Relaxed point defects in Ba4Eu4Zn3PtO15 (P63mc)

Each is one defect in a periodic cell, named by the atoms that it adds and removes. Nearby atoms may have rearranged, and its site needn't be the most stable one. Unless it was free, the lattice is the bulk crystal's, which may come from another functional.

One O vacancy (Ba16Eu16O59Pt4Zn12, net moment 96 μB), relaxed in r2SCAN:
107
Lattice="-5.8226 10.0851 0 -5.8132 -10.0796 -6.7318 -17.4626 -10.0821 0.0237" pbc="T T T"
Eu -17.48 -10.094 -6.719
O -13.148 -7.504 -5.769
O -11.73 -5.02 -5.775
O -17.453 -15.134 -5.696
O -10.185 -7.565 -5.673
O -24.72 -7.544 -5.698
O -21.84 -7.547 -5.69
Eu -23.286 -9.664 -5.561
Eu -11.642 -9.64 -5.572
Eu -9.119 -5.261 -5.584
Eu -20.725 -5.242 -5.562
Eu -19.979 -15.349 -5.534
Eu -14.211 -5.235 -5.497
O -15.991 -9.233 -5.2
O -11.636 -1.685 -5.168
O -10.173 0.905 -5.187
O -17.504 -11.79 -5.123
O -18.923 -9.245 -5.144
O -7.265 -9.235 -5.148
O -23.271 -11.783 -4.59
Ba -5.832 -6.642 -4.552
O -18.909 -4.187 -4.575
O -16.036 -4.178 -4.629
O -7.266 -4.211 -4.606
O -17.467 -1.67 -4.564
Ba -8.654 -1.737 -4.584
O -21.804 -14.298 -4.516
Ba -20.451 -11.793 -4.531
Ba -14.471 -11.798 -4.538
Zn -20.459 -8.35 -4.451
Zn -8.811 -8.354 -4.45
Zn -14.468 -8.329 -4.479
Ba -17.488 -6.634 -4.516
Zn -11.66 -3.467 -4.477
Ba -14.638 -1.699 -4.518
Zn -17.461 -13.564 -4.422
Zn -26.086 -8.336 -4.431
O -21.737 -9.5 -3.582
O -13.169 -9.467 -3.615
O -20.113 -6.666 -3.583
O -14.837 -6.654 -3.584
O -8.44 -6.675 -3.598
O -21.61 -3.968 -3.602
O -13.293 -3.986 -3.576
O -10.024 -4.039 -3.626
O -7.367 0.539 -3.633
O -15.899 0.575 -3.584
Pt -17.459 -3.354 -3.494
Pt -5.835 -3.359 -3.511
O -8.864 3.394 -3.468
O -19.009 -14.187 -3.439
Eu -17.465 -10.08 -3.35
Ba -23.221 -6.751 -3.402
Ba -11.648 -6.718 -3.373
Eu -11.636 0.002 -3.364
O -7.292 -2.525 -2.381
O -17.455 -5.023 -2.333
O -5.853 -5.016 -2.333
O -18.887 -2.526 -2.319
O -16.012 -2.532 -2.33
O -4.405 -2.506 -2.339
Eu -9.214 5.32 -2.253
Eu -20.012 -4.822 -2.187
Eu -14.926 -4.825 -2.156
Eu -8.369 -4.839 -2.211
Eu -17.461 -0.415 -2.194
Eu -5.827 -0.422 -2.214
O -18.928 -10.941 -1.756
O -16.002 -10.926 -1.777
O -17.46 -8.368 -1.828
O -13.11 -0.858 -1.791
O -10.185 -0.84 -1.78
O -11.619 1.707 -1.82
O -5.865 1.703 -1.257
Ba -20.476 -8.357 -1.164
Ba -14.474 -8.35 -1.177
O -21.89 -5.851 -1.239
O -13.09 -5.883 -1.21
O -10.182 -5.895 -1.212
Ba -11.65 -3.46 -1.177
Ba -23.238 -3.359 -1.172
Ba -8.704 1.636 -1.197
O -17.459 1.698 -1.221
Ba -14.628 1.731 -1.174
Zn -17.468 -6.61 -1.078
Zn -2.993 -1.774 -1.074
Zn -20.27 -1.729 -1.088
Zn -14.644 -1.739 -1.072
Zn -8.646 -1.743 -1.105
Zn -11.592 3.475 -1.079
O -9.844 3.971 -0.359
O -8.378 6.548 -0.35
O -19.123 -6.11 -0.22
O -15.835 -6.082 -0.189
O -20.64 -3.408 -0.213
O -14.286 -3.418 -0.182
O -8.988 -3.422 -0.234
O -19.009 -0.563 -0.231
O -15.915 -0.574 -0.212
O -7.35 -0.612 -0.231
O -4.261 -0.604 -0.208
Pt -5.902 3.401 -0.204
O -13.227 3.985 -0.199
Pt -11.64 -6.721 -0.128
Eu -17.464 -10.053 0.023
Ba -17.456 -3.371 0.015
Ba -5.898 -3.309 0.006

One interstitial H atom (Ba8Eu8HO30Pt2Zn6, net moment 49 μB), relaxed in r2SCAN with the lattice free:
55
Lattice="-5.8369 -10.0719 0.021 -5.8642 10.0875 -0.0741 -5.8948 10.1191 -6.8442" pbc="T T T"
O -13.216 12.599 -5.891
Eu -8.509 4.82 -5.78
O -10.324 12.661 -5.848
O -11.86 15.129 -5.762
Eu -11.771 10.558 -5.732
Eu -9.177 14.915 -5.707
O -5.89 8.369 -5.389
O -10.258 0.898 -5.287
O -7.374 10.924 -5.311
Ba -8.996 8.462 -4.793
Ba -11.747 3.463 -4.679
O -13.167 5.879 -4.722
O -10.238 5.913 -4.69
Ba -14.541 8.379 -4.688
O -11.755 8.406 -4.723
Zn -5.767 6.664 -4.572
Zn -8.914 11.834 -4.619
Zn -8.718 1.761 -4.543
O -10.214 10.703 -3.753
O -9.016 3.486 -3.708
O -4.206 6.102 -3.653
O -8.547 13.502 -3.732
O -7.44 0.615 -3.65
Pt -11.727 6.727 -3.627
O -7.427 6.454 -3.453
Eu -5.877 10.051 -3.513
Ba -5.871 3.33 -3.419
H -7.455 7.336 -3.008
O -10.308 7.579 -2.468
O -7.317 -2.539 -2.397
O -11.718 5.06 -2.45
Eu -5.869 -0.423 -2.268
Eu -9.253 5.242 -2.277
Eu -8.412 -4.817 -2.237
O -7.353 8.967 -2.146
O -10.226 -0.815 -1.864
O -11.814 1.659 -1.91
Ba -8.691 1.696 -1.258
O -5.85 1.717 -1.269
O -7.347 4.206 -1.256
Zn -3.056 -1.745 -1.167
Ba -3.05 1.751 -1.246
O -4.427 4.226 -1.234
Zn -5.893 -6.651 -1.139
Zn -8.695 -1.725 -1.146
Ba -5.8 6.618 -1.112
O -7.509 -6.101 -0.254
O -4.246 -6.134 -0.273
O -2.717 -3.424 -0.252
O -7.392 -0.586 -0.288
O -4.27 -0.551 -0.275
O -9.018 -3.396 -0.228
Pt -5.885 3.371 -0.159
Eu -11.69 0.015 -0.087
Ba -5.899 -3.367 -0.03
